Relaxed point defects in Sc3Ga5O12 (Ia-3d)

Each is one defect in a periodic cell, named by the atoms that it adds and removes. Nearby atoms may have rearranged, and its site needn't be the most stable one. Unless it was free, the lattice is the bulk crystal's, which may come from another functional.

One interstitial Fe atom (FeGa20O48Sc12, charge +4, atomic moments summing to 1.9 μB), loosely relaxed in r2SCAN:
81
Lattice="5.975 5.975 -5.975 5.975 5.975 5.975 5.975 -5.975 -5.975" pbc="T T T"
O 11.373 0.624 -10.003
Ga 10.277 -0.567 -8.848
O 13.032 2.102 -8.805
O 10.901 3.325 -8.606
Fe 11.318 1.513 -8.263
O 9.493 1.125 -8.153
Ga 12.522 3.494 -7.579
O 8.248 3.217 -7.131
O 7.797 -0.28 -6.687
O 11.644 1.951 -6.517
O 6.565 -4.207 -6.156
Ga 9.105 -1.426 -6.057
Ga 5.989 -0.014 -5.981
O 12.726 4.346 -6.034
Ga 8.989 4.417 -5.961
Sc 14.978 4.403 -6.014
Sc 8.809 1.473 -5.936
Ga 17.82 5.941 -5.95
O 6.713 1.784 -5.617
O 10.243 -0.14 -5.344
O 7.739 5.611 -5.228
O 13.508 6.649 -5.122
O 8.396 -2.712 -4.964
O 14.209 2.604 -4.849
O 9.704 3.16 -4.822
Sc 5.848 -2.889 -4.619
Ga 5.969 2.966 -4.466
Sc 11.992 3.042 -4.495
O 6.18 -0.798 -4.113
O 12.332 0.734 -4.135
O 11.575 5.286 -4.123
O 14.963 4.83 -3.952
O 8.696 1.059 -3.665
O 9.234 7.111 -3.69
O 4.745 2.238 -3.313
O 7.086 3.692 -3.208
O 13.074 8.35 -3.213
Sc 10.583 0.093 -3.108
Ga 14.857 2.981 -3.069
Sc 13.299 6.004 -3.112
Ga 7.424 -0.016 -3.006
Sc 4.46 0.185 -3.024
Ga 9.001 2.909 -2.983
Sc 7.57 5.831 -3.031
Ga 10.436 5.976 -2.894
O 10.799 2.204 -2.703
O 13.089 3.698 -2.718
O 9.263 4.721 -2.312
O 8.172 -1.514 -2.214
O 2.646 1.335 -2.096
O 6.247 0.721 -1.805
O 5.811 5.735 -1.829
O 11.649 6.736 -1.785
O 3.97 3.902 -1.614
Sc 6.072 2.826 -1.482
Ga 11.969 2.929 -1.51
Sc 11.936 8.985 -1.496
O 8.277 2.649 -1.206
O 9.694 8.675 -1.236
O 4.143 -0.333 -0.731
O 9.985 0.191 -0.731
O 7.927 6.189 -0.728
O 11.231 4.164 -0.368
Sc 9 4.459 -0.102
Ga 9.052 7.439 -0.032
Ga 5.868 0.113 0.068
Sc 2.854 1.367 0.094
Ga 8.934 1.486 0.051
Ga 6.152 5.996 0.075
O 5.045 1.934 0.229
O 6.704 4.135 0.215
O 11.2 10.119 0.336
O 10.189 6.251 0.73
O 9.646 2.767 1.192
Ga 5.951 3.005 1.459
O 8.789 4.886 2.459
O 4.768 3.817 2.648
Ga 3.079 2.954 2.858
Ga 8.897 3.042 2.995
Ga 7.521 6.025 3.115
O 6.247 5.294 4.195

One interstitial Fe atom (FeGa20O48Sc12), relaxed in r2SCAN:
81
Lattice="5.975 5.975 -5.975 5.975 5.975 5.975 5.975 -5.975 -5.975" pbc="T T T"
O 11.535 0.849 -10.245
Ga 10.476 0.035 -8.992
O 13.162 2.428 -8.705
O 9.266 1.197 -8.255
Ga 11.936 3 -7.484
O 8.249 3.29 -7.15
O 7.795 -0.259 -6.73
O 6.699 -4.136 -6.348
O 11.231 1.812 -6.29
O 12.664 4.164 -6.277
Ga 8.974 -1.467 -6.026
Sc 8.958 1.51 -5.997
Ga 8.977 4.497 -5.985
Sc 14.934 4.502 -5.986
Ga 11.911 -0.009 -5.916
O 6.688 1.832 -5.719
O 7.75 5.717 -5.412
O 13.765 6.266 -5.264
O 10.12 -0.277 -5.247
O 8.242 -2.619 -4.83
O 14.231 2.733 -4.822
O 9.682 3.303 -4.798
Sc 5.989 -2.915 -4.512
Ga 5.952 2.985 -4.511
Sc 11.952 3.009 -4.499
O 6.265 -0.671 -4.175
O 12.225 0.749 -4.153
O 11.647 5.269 -4.183
Fe 7.468 6.864 -3.875
O 9.378 7.256 -3.834
O 8.689 1.165 -3.733
O 15.24 4.825 -3.72
O 4.786 2.27 -3.299
O 7.158 3.535 -3.266
O 13.124 8.253 -3.278
Ga 2.99 -2.977 -2.977
Ga 9.006 -2.908 -3.025
Sc 4.481 0.007 -2.993
Ga 7.477 0.011 -3.004
Sc 10.456 0.017 -3.003
Ga 9.002 2.928 -2.975
Ga 14.934 3.013 -3.015
Ga 10.438 6.006 -3.02
Sc 13.444 5.991 -3.005
O 4.792 -2.242 -2.704
O 10.793 2.26 -2.709
O 13.12 3.742 -2.732
Sc 7.47 5.418 -2.43
O 8.688 -1.141 -2.265
O 2.702 1.187 -2.32
O 9.418 4.732 -2.189
O 6.267 0.71 -1.825
O 11.65 6.706 -1.836
O 5.521 5.177 -1.745
Sc 5.919 2.881 -1.489
Ga 11.942 3.037 -1.522
Sc 11.953 8.976 -1.514
O 8.244 2.701 -1.174
O 3.676 3.257 -1.196
O 9.697 8.672 -1.203
O 10.116 0.319 -0.754
O 4.169 -0.282 -0.742
O 7.781 6.256 -0.548
O 11.265 4.181 -0.27
Ga 11.908 0.037 -0.08
Sc 2.971 1.526 -0.072
Ga 5.972 -0.009 -0.009
Ga 8.954 1.51 0.004
Ga 11.956 6.001 -0.025
Ga 8.99 7.498 0.002
Sc 9.016 4.476 0.107
O 5.302 1.816 0.255
O 6.696 4.165 0.288
O 11.219 10.163 0.289
O 10.154 6.285 0.717
O 9.639 2.734 1.174
Ga 5.986 2.986 1.478
O 8.67 4.813 2.276
O 4.823 3.743 2.668
Ga 7.46 5.993 2.976
O 6.252 5.251 4.128

One interstitial Fe atom (FeGa20O48Sc12, charge +1, atomic moments summing to 2.9 μB), loosely relaxed in r2SCAN:
81
Lattice="5.975 5.975 -5.975 5.975 5.975 5.975 5.975 -5.975 -5.975" pbc="T T T"
O 11.472 0.885 -10.27
Ga 10.451 0.052 -8.994
Ga 8.934 3.007 -8.932
O 13.238 2.18 -8.521
O 9.245 1.196 -8.242
Ga 11.965 2.957 -7.465
O 8.257 3.284 -7.132
O 7.775 -0.279 -6.698
O 6.832 -4.276 -6.383
O 11.224 1.796 -6.266
O 12.657 4.15 -6.268
Sc 8.966 1.496 -5.984
Sc 14.925 4.488 -5.974
Ga 11.977 5.948 -5.99
Ga 8.914 -1.49 -5.944
Ga 11.911 -0.014 -5.936
Ga 8.944 4.48 -5.934
O 6.686 1.841 -5.703
O 10.114 -0.295 -5.258
O 13.784 6.26 -5.266
O 7.659 5.509 -5.133
O 14.229 2.714 -4.832
O 9.693 3.277 -4.78
O 8.118 -2.583 -4.702
Sc 5.769 -2.75 -4.5
Ga 5.974 3.004 -4.488
Sc 11.949 2.995 -4.48
Fe 7.469 7.34 -4.354
O 6.218 -0.634 -4.179
O 11.672 5.256 -4.18
O 12.23 0.717 -4.143
O 9.437 7.279 -3.871
O 8.686 1.154 -3.704
O 15.23 4.826 -3.705
O 4.806 2.292 -3.275
O 13.104 8.257 -3.269
O 7.16 3.595 -3.218
Ga 9.017 -2.921 -2.952
Sc 4.48 0.045 -3.032
Ga 7.469 -0.008 -2.994
Sc 10.457 0.012 -3
Ga 9.009 2.942 -2.968
Ga 14.953 3.027 -3.028
Ga 10.462 6.006 -3.038
Sc 13.444 5.977 -2.988
O 4.82 -2.263 -2.683
O 10.804 2.264 -2.687
O 13.141 3.706 -2.707
Sc 7.47 5.638 -2.672
O 2.748 1.194 -2.353
O 9.311 4.804 -2.258
O 8.65 -1.167 -2.224
O 6.253 0.694 -1.825
O 5.63 5.244 -1.823
O 11.657 6.692 -1.837
Sc 6.009 2.928 -1.492
Ga 12.007 2.948 -1.492
Sc 11.959 8.96 -1.501
O 8.269 2.706 -1.166
O 3.699 3.314 -1.165
O 9.736 8.645 -1.191
O 10.132 0.319 -0.776
O 4.135 -0.297 -0.711
O 7.779 6.21 -0.627
O 11.248 4.146 -0.321
Sc 3.197 1.527 -0.235
Ga 11.893 -0.042 -0.062
Ga 8.981 1.499 0.009
Ga 11.938 6.011 -0.04
Ga 8.965 7.474 -0.021
Sc 8.929 4.479 0.059
O 5.343 1.811 0.225
O 6.674 4.159 0.279
O 11.173 10.146 0.317
O 10.132 6.259 0.691
O 9.598 2.767 1.182
Ga 5.963 2.987 1.489
O 8.681 4.816 2.293
O 4.806 3.767 2.666
Ga 7.468 5.986 3
O 6.29 5.209 4.158

One interstitial Fe atom (FeGa20O48Sc12, charge +3, atomic moments summing to 1 μB), loosely relaxed in r2SCAN:
81
Lattice="5.975 5.975 -5.975 5.975 5.975 5.975 5.975 -5.975 -5.975" pbc="T T T"
O 11.993 0.337 -9.999
O 13.004 2.648 -8.988
Ga 10.499 -0.032 -8.894
Ga 14.995 3.048 -8.897
O 9.302 1.176 -8.241
Ga 11.891 3.002 -7.5
O 8.216 3.314 -7.105
O 7.777 -0.343 -6.683
O 11.233 1.789 -6.309
O 12.7 4.116 -6.303
Ga 8.985 -1.541 -6.023
Sc 8.948 1.484 -5.951
Ga 9.022 4.51 -5.987
Sc 14.932 4.474 -5.957
Ga 12.014 5.913 -5.988
O 6.35 -4.048 -5.937
Ga 11.898 -0.036 -5.899
O 6.725 1.793 -5.699
O 7.902 5.983 -5.621
O 10.105 -0.35 -5.212
O 13.751 6.237 -5.217
O 8.616 -3.015 -4.902
O 14.192 2.709 -4.78
O 9.686 3.315 -4.777
Sc 5.592 -2.59 -4.473
Ga 5.999 2.948 -4.487
Sc 11.969 2.961 -4.473
Fe 7.46 7.458 -4.456
O 6.264 -0.654 -4.195
O 12.223 0.745 -4.168
O 11.612 5.253 -4.163
O 8.694 1.176 -3.733
O 15.281 4.826 -3.731
O 4.82 2.247 -3.294
O 7.193 3.623 -3.266
O 8.924 7.015 -3.344
O 13.14 8.204 -3.251
Ga 7.485 0.021 -3.002
Sc 10.46 0 -2.987
Sc 4.478 0.057 -3.031
Ga 9.019 2.904 -2.952
Ga 14.962 3.03 -3.044
Ga 10.414 5.908 -2.957
Sc 13.444 5.986 -2.999
Ga 14.874 8.978 -2.926
O 4.695 -2.186 -2.642
O 10.812 2.218 -2.633
O 13.134 3.695 -2.646
Sc 7.469 5.549 -2.581
O 8.71 -1.138 -2.311
O 2.695 1.208 -2.32
O 9.305 4.681 -2.17
O 6.292 0.719 -1.82
O 11.606 6.721 -1.841
O 5.636 5.15 -1.698
Sc 6.029 2.903 -1.48
Sc 11.959 8.945 -1.488
Ga 11.929 3.037 -1.445
O 3.784 3.313 -1.272
O 8.232 2.658 -1.146
O 9.617 8.694 -1.135
O 4.267 -0.343 -0.792
O 7.746 6.253 -0.653
O 10.111 0.252 -0.638
Sc 3.355 1.484 -0.365
O 11.149 4.263 -0.331
Ga 11.901 11.875 -0.051
Ga 8.938 1.472 0.037
Ga 11.925 6.038 -0.045
Ga 8.935 7.474 0.033
Sc 8.901 4.471 0.078
O 5.312 1.762 0.298
O 6.709 4.134 0.328
O 11.289 10.088 0.266
O 10.115 6.282 0.737
O 9.629 2.693 1.225
Ga 6.002 2.952 1.515
O 8.645 4.81 2.268
O 4.838 3.638 2.739
Ga 7.454 5.992 2.968
O 6.232 5.302 4.132
